Relaxed structures from a DFT study of interstitial N in a stack of amorphous HfO2 and amorphous SiO2 between TiN(001) electrodes with 1.7 more O per nm²

They can include metastable forms and reference structures, such as a clean host or a free molecule. Learned potentials proposed many of the starting structures, and made any amorphous part.

A periodic cell (Hf35N66O122Si24Ti65), relaxed in r2SCAN:
312
Lattice="10.79 0 0 0 10.79 0 -0.2897 2.055 31.5144" pbc="T T T"
N 6.388 0.279 0.033
N 3.937 1.931 0.034
N 5.539 4.403 0.004
N 4.689 8.537 0.042
N 8.861 9.393 0.023
N 2.247 10.205 0.017
Ti 5.962 2.319 0.145
N 8.056 2.727 0.089
Ti 3.486 4.004 0.122
N 9.701 5.26 0.06
Ti 1.005 5.678 0.119
Ti 5.119 6.479 0.122
N 7.192 6.867 0.051
Ti 2.649 8.124 0.121
Ti 4.311 10.612 0.061
N 1.813 1.503 2.046
Ti 6.419 0.245 2.128
N 8.477 0.673 2.083
Ti 10.55 1.082 2.052
Ti 3.861 1.901 2.116
N 5.981 2.326 2.103
Ti 8.118 2.739 2.106
N 10.13 3.162 2.071
Ti 1.366 3.526 2.115
N 3.479 3.99 2.097
Ti 5.6 4.417 2.141
N 7.633 4.811 2.087
Ti 9.665 5.239 2.103
N 0.979 5.651 2.089
Ti 3.06 6.065 2.096
N 5.144 6.484 2.104
Ti 7.244 6.905 2.106
N 9.287 7.316 2.078
Ti 0.518 7.75 2.119
N 2.634 8.145 2.091
Ti 4.747 8.565 2.132
N 6.811 8.971 2.076
Ti 8.879 9.393 2.098
N 0.15 9.81 2.054
Ti 2.209 10.255 2.11
N 4.317 10.632 2.083
N 10.539 1.091 4.217
Ti 1.817 1.517 4.226
N 3.89 1.92 4.225
Ti 5.979 2.323 4.202
N 8.052 2.742 4.229
N 1.396 3.575 4.211
Ti 3.468 4.001 4.193
N 5.559 4.405 4.22
N 9.699 5.233 4.215
Ti 0.993 5.653 4.185
N 3.06 6.066 4.228
Ti 5.129 6.481 4.198
N 7.222 6.89 4.231
N 0.569 7.731 4.206
Ti 2.64 8.125 4.21
N 4.734 8.555 4.216
Ti 6.822 8.976 4.22
N 8.879 9.385 4.206
Ti 0.148 9.812 4.22
N 2.228 10.224 4.228
Ti 4.318 10.638 4.184
N 6.397 11.041 4.218
Ti 8.467 0.675 4.277
Ti 10.117 3.149 4.27
Ti 7.639 4.812 4.254
Ti 9.293 7.309 4.259
N 5.972 2.327 6.32
Ti 1.37 3.584 6.306
N 3.468 3.998 6.312
Ti 5.564 4.415 6.298
Ti 9.692 5.232 6.316
N 0.981 5.654 6.335
N 5.144 6.479 6.31
Ti 0.568 7.734 6.301
N 2.651 8.149 6.314
Ti 4.747 8.541 6.295
Ti 8.881 9.367 6.307
Ti 2.234 10.239 6.29
N 4.326 10.631 6.314
Ti 6.411 11.036 6.294
N 8.468 0.667 6.363
Ti 10.549 1.073 6.371
N 1.808 1.514 6.353
Ti 3.877 1.932 6.356
Ti 8.041 2.757 6.356
N 10.108 3.153 6.382
N 7.627 4.813 6.359
Ti 3.078 6.073 6.379
Ti 7.207 6.88 6.371
N 9.291 7.3 6.367
N 6.817 8.966 6.371
N 0.162 9.801 6.374
N 5.536 4.405 8.348
Ti 4.415 10.536 8.329
Ti 8.432 0.639 8.433
N 3.892 1.983 8.423
Ti 5.944 2.327 8.418
N 1.361 3.591 8.404
Ti 3.458 4.048 8.379
N 9.699 5.215 8.411
Ti 0.938 5.67 8.44
Ti 5.156 6.505 8.39
N 0.572 7.719 8.415
Ti 2.637 8.052 8.382
N 4.76 8.569 8.385
N 8.895 9.366 8.419
N 2.234 10.199 8.38
N 6.372 11.02 8.427
Ti 1.777 1.558 8.46
Ti 10.114 3.204 8.45
Ti 7.607 4.761 8.456
N 3.071 6.057 8.537
N 7.227 6.882 8.54
Ti 9.348 7.267 8.457
Ti 6.852 9.021 8.526
Ti 0.066 9.715 8.466
N 10.551 1.068 8.574
N 8.024 2.729 8.589
N 2.769 10.732 9.564
O 5.831 2.366 10.403
O 2.819 8.044 10.415
O 3.184 3.974 10.52
O 7.544 4.746 10.492
O 5.184 6.471 10.511
O 9.238 7.083 10.547
O 0.399 9.877 10.46
O 8.5 11.458 10.48
Hf 3.793 1.874 10.593
O 1.024 5.772 10.578
O 7.132 8.901 10.62
O 1.611 2.025 10.677
O 10.061 3.037 10.677
Hf 3.256 6.082 10.711
Hf 7.172 6.79 10.737
Hf 7.752 2.74 10.96
Hf 10.613 0.969 11.058
Hf 1.049 3.905 11.437
Hf 2.254 9.702 11.406
O 4.006 10.779 11.617
Hf 10.457 7.026 12.069
Hf 7.876 10.169 12.05
O 6.831 1.206 12.528
O 1.38 8.052 12.541
O 4.113 2.303 12.571
O 1.248 11.114 12.575
O 9.428 1.123 12.696
O 10.517 5.026 12.682
O 2.631 5.448 12.667
O 9.401 8.873 12.712
O 8.001 3.518 12.858
O 7.199 6.721 12.856
O 6.15 9.61 13.048
O 5.165 4.624 13.084
O 1.544 3.046 13.4
Hf 4.901 11.354 13.355
O 4.21 7.679 13.642
Hf 3.515 3.831 13.806
Hf 6.888 4.891 13.827
Hf 2.409 7.093 13.962
Hf 8.097 1.793 14.114
O 10.24 6.974 14.218
Hf 6.092 7.958 14.166
O 3.269 10.336 14.315
Hf 1.787 1.075 14.363
O 8.285 10.457 14.458
Hf 10.509 4.881 14.687
Hf 9.792 9.017 14.729
O 3.689 1.96 14.87
O 6.045 11.64 15.049
O 9.681 3.012 15.076
O 1.626 5.554 15.129
O 0.17 10.761 15.086
O 6.75 3.263 15.176
O 6.029 6.199 15.228
O 1.682 8.415 15.383
O 8.482 5.24 15.535
O 7.968 8.218 15.54
O 4.158 4.198 15.759
O 5.449 9.108 15.793
O 1.313 2.057 16.248
Hf 3.482 9.302 16.162
O 8.208 1.517 16.261
Hf 5.104 2.27 16.302
Hf 7.134 10.321 16.285
O 3.44 7.04 16.364
Hf 10.245 1.176 16.619
O 10.28 8.03 16.725
Hf 8.18 3.538 16.796
O 10.595 5.488 16.84
Hf 4.95 5.707 16.813
Hf 1.332 6.901 16.839
Hf 8.603 6.784 16.955
O 3.233 11.048 16.953
O 9.11 10.245 17.138
O 6.195 3.906 17.52
O 6.101 11.62 17.582
O 9.889 2.86 17.748
O 6.674 6.77 17.711
Hf 2.227 1.647 18.049
O 4.091 2.599 18.142
O 1.486 8.553 18.192
O 6.925 9.336 18.178
O 0.525 11.128 18.17
O 8.604 4.994 18.32
O 4.079 9.026 18.498
Hf 10.294 9.283 18.454
Hf 0.022 4.389 18.638
O 1.551 5.873 18.64
O 4.384 6.242 18.691
O 9.123 7.49 19.007
Hf 5.673 7.943 19.046
O 1.508 3.234 19.085
O 7.546 2.137 19.225
Hf 5.828 3.083 19.335
Hf 7.036 10.993 19.354
Hf 2.52 9.205 19.768
O 2.718 11.358 19.9
O 8.997 10.332 19.979
Hf 2.914 5.733 20.095
Hf 8.358 5.969 20.151
O 5.327 12.021 20.168
O 0.46 9.324 20.434
O 7.009 4.331 20.601
O 4.548 4.504 20.609
O 10.11 4.815 20.584
O 6.253 6.68 20.616
O 6.267 9.383 20.618
O 3.106 7.588 20.691
Si 3.92 11.724 20.92
Si 10.01 10.043 21.237
Si 5.838 5.245 21.294
O 1.682 5.18 21.576
O 4.107 10.261 21.642
O 3.742 2.158 21.958
Si 0.265 4.568 21.979
Si 5.657 9.812 22.047
O 10.546 11.354 21.973
O 8.36 6.272 22.074
O 0.377 2.998 22.321
O 9.294 9.069 22.314
O 6.495 11.126 22.522
O 5.699 5.197 22.885
Si 0.431 1.569 23.035
O 5.618 8.727 23.227
O 10.329 5.205 23.276
O 1.962 11.901 23.344
Si 3.352 1.898 23.541
O 6.536 2.798 23.512
Si 8.887 5.908 23.544
O 0.636 8.456 23.651
Si 9.811 8.649 23.806
Si 6.206 12.042 23.854
O 3.179 9.197 24.042
Si 6.376 4.316 24.087
O 4.604 11.854 24.154
O 9.1 7.304 24.327
O 7.836 4.962 24.35
O 3.169 3.198 24.474
Si 4.605 8.557 24.48
O 10.492 12.23 24.468
Si 1.754 8.89 24.745
O 4.319 7 24.806
O 9.54 9.826 24.867
O 7.088 11.48 25.04
O 5.388 4.27 25.37
O 1.244 10.229 25.471
Si -0.22 10.932 25.465
Si 3.842 3.925 25.78
O 1.963 7.677 25.801
O 5.14 9.188 25.871
O 2.956 5.239 26.088
Si 3.291 6.791 26.07
Si 7.163 11.582 26.666
O 7.879 2.208 26.95
O 10.25 11.354 26.954
O 7.869 10.206 27.139
O 3.768 3.127 27.165
O 5.628 11.732 27.179
O 4.019 7.365 27.408
Si 4.928 8.722 27.44
O 8.213 4.809 27.572
O 8.675 7.498 27.593
O 1.706 12.444 27.63
O 10.188 3.021 27.815
Si 8.586 3.268 27.964
Si 0.126 12.378 28.026
Si 7.917 8.882 28.101
O 6.329 8.471 28.156
O 4.17 9.893 28.287
Si 2.832 2.55 28.372
Si 8.537 6.122 28.509
Si 5.005 11.278 28.605
O 3.933 12.39 29.204
O 2.09 3.517 29.401
O 9.805 5.639 29.418
O 8.095 2.91 29.456
O 7.343 6.494 29.541
O 8.687 9.287 29.455
O -0.082 11.81 29.495
O 6.248 11.059 29.567
Ti 9.897 5.262 31.24
Ti 8.152 2.761 31.277
Ti 1.611 3.571 31.275
Ti 8.956 9.346 31.268
Ti -0.125 11.83 31.335
Ti 7.297 6.835 31.353
Ti 6.514 11.052 31.426
N 10.271 3.183 31.497
N 1.134 5.635 31.48
N 2.772 8.123 31.462
N 0.279 9.766 31.51

A periodic cell (Hf35N66O122Si24Ti65), relaxed in r2SCAN:
312
Lattice="10.79 0 0 0 10.79 0 -0.2897 2.055 31.5144" pbc="T T T"
N 6.336 0.271 0.035
N 3.884 1.922 0.045
N 5.487 4.393 0.006
N 4.636 8.526 0.043
N 8.812 9.389 0.022
N 2.199 10.2 0.017
N 8.003 2.72 0.092
Ti 3.436 3.99 0.131
N 9.65 5.254 0.066
Ti 0.953 5.669 0.124
Ti 5.066 6.469 0.131
N 7.138 6.857 0.057
Ti 2.597 8.116 0.122
Ti 4.263 10.604 0.068
Ti 5.914 2.311 0.154
Ti 6.361 0.24 2.135
N 8.422 0.664 2.085
Ti 10.496 1.074 2.061
N 1.761 1.49 2.065
Ti 3.806 1.883 2.121
N 5.925 2.315 2.118
Ti 8.059 2.726 2.107
N 10.075 3.151 2.071
Ti 1.32 3.513 2.115
N 3.425 3.977 2.107
Ti 5.545 4.401 2.148
N 7.578 4.801 2.093
Ti 9.612 5.224 2.109
N 0.925 5.64 2.093
Ti 3.004 6.054 2.111
N 5.09 6.473 2.11
Ti 7.191 6.896 2.109
N 9.231 7.308 2.079
Ti 0.465 7.745 2.121
N 2.582 8.138 2.094
Ti 4.695 8.561 2.138
N 6.756 8.962 2.079
Ti 8.821 9.386 2.1
N 0.099 9.802 2.052
Ti 2.156 10.248 2.102
N 4.261 10.621 2.096
N 10.481 1.079 4.215
N 3.83 1.901 4.242
Ti 5.919 2.307 4.216
N 7.992 2.731 4.233
N 1.34 3.561 4.213
Ti 3.413 3.978 4.213
N 5.502 4.393 4.229
N 9.642 5.224 4.215
Ti 0.938 5.648 4.19
N 3.005 6.056 4.229
Ti 5.075 6.471 4.206
N 7.163 6.881 4.234
N 0.512 7.723 4.203
Ti 2.586 8.129 4.221
N 4.676 8.547 4.23
Ti 6.76 8.967 4.219
N 8.821 9.376 4.206
Ti 0.094 9.799 4.219
N 2.173 10.213 4.235
Ti 4.252 10.624 4.202
N 6.335 11.028 4.234
Ti 8.408 0.665 4.279
Ti 1.762 1.487 4.278
Ti 10.059 3.142 4.261
Ti 7.578 4.8 4.259
Ti 9.232 7.299 4.255
N 5.907 2.308 6.335
Ti 1.314 3.568 6.318
N 3.411 3.976 6.313
Ti 5.501 4.394 6.308
Ti 9.633 5.227 6.306
N 0.924 5.645 6.33
N 5.086 6.473 6.318
Ti 0.503 7.725 6.292
N 2.595 8.133 6.307
Ti 4.691 8.563 6.322
Ti 8.811 9.361 6.309
Ti 6.323 11.008 6.326
N 8.397 0.654 6.36
Ti 10.481 1.061 6.351
N 1.751 1.492 6.361
Ti 3.83 1.889 6.396
Ti 7.973 2.739 6.371
N 10.047 3.144 6.372
N 7.567 4.803 6.36
Ti 3.027 6.055 6.365
Ti 7.145 6.874 6.378
N 9.229 7.293 6.367
N 6.753 8.955 6.388
N 0.1 9.791 6.354
Ti 2.178 10.209 6.366
N 4.249 10.612 6.364
Ti 3.388 4.016 8.35
Ti 8.379 0.625 8.422
Ti 1.702 1.546 8.414
Ti 5.898 2.321 8.414
Ti 10.055 3.203 8.425
N 1.304 3.603 8.416
N 5.474 4.395 8.36
Ti 7.558 4.756 8.45
N 9.646 5.213 8.4
Ti 0.877 5.658 8.421
Ti 5.111 6.486 8.393
N 0.507 7.712 8.394
Ti 2.572 8.103 8.362
N 4.709 8.543 8.402
N 8.831 9.359 8.391
Ti 0.044 9.726 8.445
N 6.323 11.016 8.445
N 10.479 1.077 8.526
N 3.807 1.91 8.518
N 3.017 6.047 8.5
Ti 9.286 7.272 8.462
Ti 4.328 10.526 8.521
N 7.974 2.721 8.585
N 7.174 6.87 8.555
Ti 6.794 9.01 8.567
N 2.151 10.18 8.552
O 2.696 7.982 10.33
O 0.111 9.854 10.43
O 8.47 11.465 10.448
O 1.613 1.92 10.542
O 5.828 2.466 10.469
O 7.542 4.732 10.487
O 5.141 6.447 10.528
O 3.062 4.024 10.571
O 0.964 5.767 10.567
O 9.2 7.072 10.565
O 7.132 8.874 10.612
N 3.991 10.745 10.558
Hf 3.851 2.091 10.676
O 10.042 3.035 10.66
Hf 3.209 6.096 10.699
Hf 7.144 6.747 10.767
Hf 7.764 2.722 10.946
Hf 2.149 9.773 10.937
Hf 10.575 0.97 11.028
Hf 0.996 3.903 11.389
O 4.101 9.887 11.756
Hf 7.968 10.11 12.033
Hf 10.479 7.033 12.053
O 1.363 8.174 12.407
O 1.297 11.051 12.408
O 6.817 1.084 12.503
O 3.724 1.645 12.609
O 9.41 1.098 12.656
O 10.495 5.013 12.675
O 2.662 5.592 12.655
O 9.398 8.786 12.768
O 7.911 3.448 12.873
O 7.088 6.535 12.873
O 6.345 9.424 13.086
O 4.99 4.295 13.268
Hf 5.011 11.045 13.27
O 1.518 3.138 13.375
O 4.236 7.681 13.819
Hf 6.75 4.731 13.889
Hf 2.354 7.27 13.854
Hf 1.96 1.064 14.131
Hf 8.088 1.74 14.128
Hf 3.251 4.081 14.172
O 10.471 6.975 14.226
Hf 6.162 7.834 14.246
O 3.382 10.365 14.441
O 8.357 10.448 14.445
Hf 10.559 4.767 14.683
Hf 9.896 9.007 14.776
O 3.628 2.179 14.914
O 0.316 10.749 14.932
O 9.765 2.88 14.962
O 1.82 5.535 15.046
O 6.015 11.571 15.009
O 6.764 3.181 15.301
O 6.093 6.091 15.305
O 1.781 8.431 15.442
O 8.037 8.139 15.519
O 8.585 5.13 15.57
O 5.532 9.05 15.86
O 4.108 4.271 16.026
O 1.414 2.041 16.169
O 8.28 1.443 16.271
Hf 5.024 2.197 16.324
Hf 3.578 9.325 16.25
Hf 7.204 10.287 16.253
Hf 10.367 1.161 16.449
O 3.525 7.097 16.555
O 10.376 7.903 16.731
O 0.015 5.362 16.775
Hf 1.47 6.858 16.837
Hf 8.679 6.703 16.924
O 9.313 10.127 16.893
Hf 8.136 3.398 16.975
Hf 5.02 5.762 16.952
O 3.509 11.181 16.962
O 6.166 11.585 17.537
O 6.215 4.028 17.605
O 9.984 2.818 17.687
O 6.794 6.812 17.764
Hf 2.26 1.639 18.004
O 0.624 11.106 18.059
O 4.142 2.63 18.223
O 1.585 8.568 18.173
O 7.104 9.395 18.185
O 8.736 4.986 18.329
Hf 10.377 9.256 18.379
Hf 0.104 4.354 18.604
O 4.191 9.088 18.559
O 1.629 5.877 18.679
O 4.505 6.338 18.827
O 7.575 2.285 19.003
O 9.218 7.508 19.013
O 1.567 3.19 19.074
Hf 5.816 8.022 19.086
Hf 7.114 11.095 19.294
Hf 5.797 3.192 19.366
Hf 2.576 9.242 19.777
O 9.086 10.44 19.884
O 2.797 11.379 19.879
Hf 8.469 5.992 20.149
Hf 2.972 5.812 20.157
O 5.439 12.082 20.167
O 0.51 9.37 20.377
O 7.075 4.389 20.605
O 10.211 4.842 20.577
O 6.391 9.473 20.607
O 4.621 4.586 20.673
O 6.364 6.764 20.664
O 3.097 7.658 20.767
Si 4.005 11.762 20.884
Si 10.061 10.1 21.164
Si 5.938 5.326 21.329
O 1.771 5.192 21.625
O 4.209 10.311 21.618
O 3.807 2.197 21.918
O -0.18 11.38 21.944
Si 0.338 4.594 21.984
Si 5.759 9.88 22.035
O 8.451 6.266 22.076
O 9.322 9.12 22.23
O 0.432 3.019 22.296
O 6.587 11.193 22.521
O 5.799 5.261 22.918
Si 0.493 1.594 23.009
O 5.685 8.791 23.212
O 10.408 5.22 23.293
O 2.027 11.934 23.316
Si 3.414 1.938 23.502
O 6.612 2.849 23.54
Si 8.969 5.933 23.554
O 0.676 8.539 23.563
Si 9.847 8.708 23.727
Si 6.269 12.09 23.856
O 3.221 9.25 24.001
Si 6.452 4.365 24.122
O 4.664 11.897 24.122
O 9.172 7.359 24.284
O 3.233 3.236 24.437
O 7.916 5.008 24.387
Si 4.646 8.609 24.445
O 10.55 12.27 24.44
Si 1.786 8.936 24.68
O 4.354 7.048 24.757
O 9.565 9.879 24.795
O 7.119 11.494 25.048
O 5.436 4.306 25.387
O 1.267 10.252 25.442
Si -0.194 10.965 25.429
O 1.973 7.694 25.707
Si 3.878 3.957 25.761
O 5.16 9.229 25.849
O 2.987 5.272 26.037
Si 3.307 6.826 26.003
Si 7.172 11.59 26.672
O 10.252 11.376 26.917
O 7.883 2.217 26.956
O 3.753 3.155 27.144
O 7.875 10.212 27.146
O 5.635 11.75 27.178
O 4.004 7.403 27.355
Si 4.918 8.753 27.41
O 8.193 4.812 27.579
O 8.653 7.498 27.602
O 1.694 12.457 27.622
O 10.177 3.029 27.836
Si 8.575 3.276 27.977
Si 0.114 12.38 28.018
O 6.307 8.487 28.145
Si 7.898 8.885 28.104
O 4.149 9.918 28.253
Si 2.82 2.571 28.353
Si 8.508 6.124 28.518
Si 4.988 11.295 28.593
O 3.918 12.412 29.188
O 2.069 3.53 29.388
O 9.767 5.638 29.435
O 8.064 2.911 29.461
O 7.304 6.495 29.541
O 8.652 9.283 29.467
O -0.107 11.794 29.481
O 6.213 11.055 29.572
Ti 8.099 2.75 31.28
Ti 1.565 3.561 31.253
Ti 9.845 5.25 31.26
Ti 8.91 9.335 31.28
Ti -0.177 11.83 31.327
Ti 7.242 6.828 31.351
Ti 6.462 11.044 31.431
N 10.228 3.17 31.494
N 1.086 5.621 31.49
N 2.719 8.112 31.475
N 0.228 9.756 31.511

A periodic cell (Hf35N66O122Si24Ti65), relaxed in r2SCAN:
312
Lattice="10.79 0 0 0 10.79 0 -0.2897 2.055 31.5144" pbc="T T T"
N 6.388 0.28 0.033
N 3.937 1.932 0.034
N 5.538 4.404 0.004
N 4.689 8.538 0.042
N 8.861 9.394 0.023
N 2.246 10.206 0.018
Ti 5.962 2.32 0.145
N 8.056 2.728 0.089
Ti 3.485 4.005 0.122
N 9.7 5.261 0.06
Ti 1.005 5.679 0.12
Ti 5.119 6.48 0.123
N 7.191 6.868 0.051
Ti 2.649 8.125 0.121
Ti 4.311 10.612 0.061
N 1.813 1.504 2.047
Ti 6.418 0.246 2.128
N 8.477 0.674 2.083
Ti 10.549 1.083 2.053
Ti 3.861 1.902 2.116
N 5.981 2.327 2.104
Ti 8.118 2.74 2.107
N 10.13 3.163 2.071
Ti 1.366 3.527 2.115
N 3.479 3.991 2.097
Ti 5.599 4.418 2.141
N 7.633 4.812 2.087
Ti 9.665 5.24 2.103
N 0.979 5.652 2.09
Ti 3.06 6.066 2.096
N 5.144 6.484 2.104
Ti 7.244 6.906 2.106
N 9.286 7.317 2.078
Ti 0.518 7.751 2.119
N 2.633 8.146 2.091
Ti 4.747 8.566 2.132
N 6.811 8.972 2.076
Ti 8.879 9.394 2.098
N 0.15 9.811 2.054
Ti 2.209 10.256 2.111
N 4.317 10.633 2.084
N 10.539 1.092 4.217
Ti 1.817 1.518 4.226
N 3.89 1.921 4.225
Ti 5.979 2.324 4.202
N 8.052 2.743 4.229
N 1.396 3.575 4.211
Ti 3.468 4.002 4.193
N 5.559 4.406 4.22
N 9.699 5.234 4.215
Ti 0.993 5.654 4.185
N 3.059 6.067 4.228
Ti 5.129 6.482 4.198
N 7.222 6.891 4.231
N 0.569 7.732 4.206
Ti 2.64 8.126 4.211
N 4.734 8.556 4.216
Ti 6.822 8.977 4.22
N 8.879 9.386 4.207
Ti 0.147 9.813 4.221
N 2.228 10.225 4.228
Ti 4.318 10.639 4.184
N 6.396 11.042 4.218
Ti 8.466 0.676 4.277
Ti 10.116 3.15 4.271
Ti 7.639 4.813 4.254
Ti 9.292 7.31 4.26
N 5.972 2.328 6.32
Ti 1.37 3.585 6.307
N 3.468 3.999 6.312
Ti 5.564 4.415 6.298
Ti 9.692 5.233 6.316
N 0.981 5.655 6.335
N 5.144 6.48 6.31
Ti 0.568 7.735 6.302
N 2.651 8.15 6.314
Ti 4.747 8.542 6.295
Ti 8.881 9.368 6.307
Ti 2.234 10.24 6.291
N 4.326 10.632 6.314
Ti 6.411 11.037 6.295
N 8.468 0.668 6.364
Ti 10.549 1.074 6.371
N 1.808 1.515 6.353
Ti 3.877 1.933 6.357
Ti 8.041 2.758 6.357
N 10.108 3.154 6.382
N 7.627 4.814 6.359
Ti 3.078 6.074 6.379
Ti 7.207 6.881 6.372
N 9.29 7.301 6.367
N 6.817 8.967 6.372
N 0.162 9.802 6.374
N 5.536 4.406 8.348
Ti 4.415 10.537 8.329
Ti 8.432 0.64 8.434
N 3.892 1.984 8.423
Ti 5.944 2.328 8.418
N 1.361 3.592 8.405
Ti 3.458 4.049 8.379
N 9.699 5.216 8.411
Ti 0.938 5.671 8.44
Ti 5.156 6.506 8.39
N 0.572 7.72 8.415
Ti 2.637 8.053 8.382
N 4.76 8.57 8.385
N 8.895 9.366 8.419
N 2.234 10.2 8.381
N 6.372 11.021 8.427
Ti 1.776 1.559 8.46
Ti 10.113 3.205 8.451
Ti 7.607 4.762 8.456
N 3.071 6.058 8.537
N 7.226 6.883 8.541
Ti 9.347 7.268 8.458
Ti 6.852 9.022 8.527
Ti 0.066 9.715 8.466
N 10.551 1.069 8.575
N 8.024 2.73 8.59
N 2.769 10.733 9.564
O 5.831 2.367 10.404
O 2.819 8.045 10.415
O 3.184 3.975 10.519
O 7.544 4.747 10.493
O 5.183 6.471 10.512
O 9.238 7.084 10.548
O 0.399 9.878 10.46
O 8.5 11.458 10.481
Hf 3.793 1.875 10.594
O 1.024 5.773 10.578
O 7.133 8.902 10.621
O 1.61 2.026 10.677
O 10.061 3.038 10.677
Hf 3.256 6.082 10.711
Hf 7.172 6.79 10.738
Hf 7.752 2.74 10.961
Hf 10.613 0.97 11.058
Hf 1.049 3.906 11.438
Hf 2.254 9.703 11.407
O 4.007 10.779 11.617
Hf 10.457 7.027 12.069
Hf 7.876 10.169 12.052
O 6.83 1.206 12.529
O 1.38 8.052 12.541
O 4.109 2.303 12.573
O 1.248 11.116 12.575
O 9.428 1.123 12.697
O 10.517 5.026 12.682
O 2.631 5.448 12.666
O 9.401 8.873 12.713
O 8.001 3.518 12.859
O 7.199 6.72 12.857
O 6.15 9.61 13.049
O 5.165 4.623 13.087
O 1.542 3.048 13.403
Hf 4.9 11.355 13.355
O 4.21 7.679 13.645
Hf 3.514 3.832 13.808
Hf 6.889 4.891 13.828
Hf 2.409 7.094 13.962
Hf 8.097 1.793 14.115
O 10.243 6.973 14.219
Hf 6.093 7.958 14.167
O 3.27 10.337 14.316
Hf 1.788 1.075 14.364
O 8.285 10.456 14.458
Hf 10.512 4.878 14.687
Hf 9.792 9.016 14.73
O 3.689 1.961 14.872
O 6.046 11.64 15.05
O 9.682 3.011 15.077
O 1.629 5.553 15.128
O 0.172 10.76 15.086
O 6.751 3.263 15.177
O 6.03 6.199 15.229
O 1.683 8.414 15.384
O 8.484 5.238 15.536
O 7.969 8.217 15.54
O 4.158 4.198 15.761
O 5.45 9.108 15.794
O 1.313 2.056 16.249
Hf 3.482 9.301 16.162
O 8.209 1.516 16.262
Hf 5.105 2.27 16.303
Hf 7.134 10.321 16.286
O 3.441 7.04 16.366
Hf 10.245 1.175 16.619
O 10.281 8.027 16.725
Hf 8.18 3.537 16.797
O 10.598 5.485 16.84
Hf 4.951 5.707 16.815
Hf 1.334 6.899 16.84
Hf 8.604 6.783 16.955
O 3.233 11.047 16.954
O 9.113 10.243 17.135
O 6.196 3.906 17.521
O 6.102 11.62 17.583
O 9.89 2.859 17.75
O 6.675 6.771 17.712
Hf 2.228 1.647 18.049
O 4.091 2.598 18.142
O 1.486 8.552 18.193
O 6.926 9.336 18.179
O 0.525 11.127 18.171
O 8.605 4.994 18.321
O 4.08 9.026 18.499
Hf 10.295 9.282 18.454
Hf 0.023 4.388 18.639
O 1.552 5.872 18.641
O 4.386 6.242 18.693
O 9.123 7.49 19.008
Hf 5.674 7.943 19.047
O 1.509 3.232 19.087
O 7.546 2.138 19.226
Hf 5.827 3.084 19.336
Hf 7.037 10.994 19.355
Hf 2.52 9.204 19.768
O 2.718 11.358 19.9
O 8.998 10.332 19.978
Hf 2.915 5.734 20.096
Hf 8.36 5.969 20.151
O 5.327 12.021 20.168
O 0.46 9.323 20.434
O 7.01 4.332 20.601
O 4.549 4.504 20.61
O 10.111 4.816 20.584
O 6.255 6.681 20.617
O 6.267 9.383 20.618
O 3.105 7.589 20.692
Si 3.92 11.725 20.92
Si 10.01 10.043 21.236
Si 5.839 5.246 21.295
O 1.684 5.177 21.577
O 4.108 10.261 21.643
O 3.742 2.158 21.957
Si 0.265 4.568 21.979
Si 5.658 9.812 22.047
O 10.548 11.352 21.973
O 8.362 6.272 22.074
O 0.374 2.997 22.32
O 9.293 9.069 22.314
O 6.495 11.127 22.522
O 5.7 5.199 22.885
Si 0.431 1.569 23.035
O 5.618 8.727 23.228
O 10.331 5.207 23.276
O 1.962 11.904 23.345
Si 3.352 1.9 23.54
O 6.536 2.799 23.511
Si 8.889 5.908 23.544
O 0.636 8.457 23.65
Si 9.81 8.649 23.806
Si 6.206 12.043 23.854
O 3.179 9.198 24.042
Si 6.377 4.317 24.087
O 4.604 11.856 24.153
O 7.838 4.962 24.35
O 9.1 7.305 24.327
O 3.17 3.2 24.473
Si 4.605 8.558 24.48
O 10.491 12.23 24.468
Si 1.754 8.891 24.744
O 4.319 7.001 24.806
O 9.54 9.826 24.867
O 7.088 11.481 25.04
O 5.389 4.271 25.37
O 1.244 10.23 25.47
Si -0.221 10.933 25.465
Si 3.842 3.926 25.78
O 1.963 7.677 25.8
O 5.14 9.19 25.871
O 2.956 5.24 26.089
Si 3.291 6.792 26.07
Si 7.162 11.582 26.666
O 7.878 2.209 26.95
O 10.249 11.354 26.954
O 7.869 10.207 27.139
O 3.768 3.127 27.165
O 5.627 11.732 27.179
O 4.019 7.366 27.408
Si 4.927 8.723 27.44
O 8.212 4.809 27.572
O 8.675 7.498 27.594
O 1.705 12.445 27.63
O 10.188 3.022 27.815
Si 8.585 3.269 27.964
Si 0.126 12.378 28.025
Si 7.917 8.882 28.101
O 6.328 8.471 28.156
O 4.17 9.894 28.287
Si 2.831 2.55 28.372
Si 8.537 6.122 28.509
Si 5.005 11.278 28.605
O 3.932 12.391 29.204
O 2.09 3.518 29.4
O 9.805 5.64 29.419
O 8.095 2.911 29.457
O 7.343 6.494 29.541
O 8.687 9.288 29.455
O -0.083 11.811 29.495
O 6.248 11.06 29.567
Ti 9.897 5.263 31.24
Ti 8.152 2.762 31.277
Ti 1.611 3.572 31.275
Ti 8.955 9.346 31.268
Ti -0.125 11.831 31.335
Ti 7.297 6.836 31.353
Ti 6.514 11.052 31.426
N 10.271 3.184 31.497
N 1.134 5.636 31.48
N 2.772 8.124 31.462
N 0.278 9.767 31.51
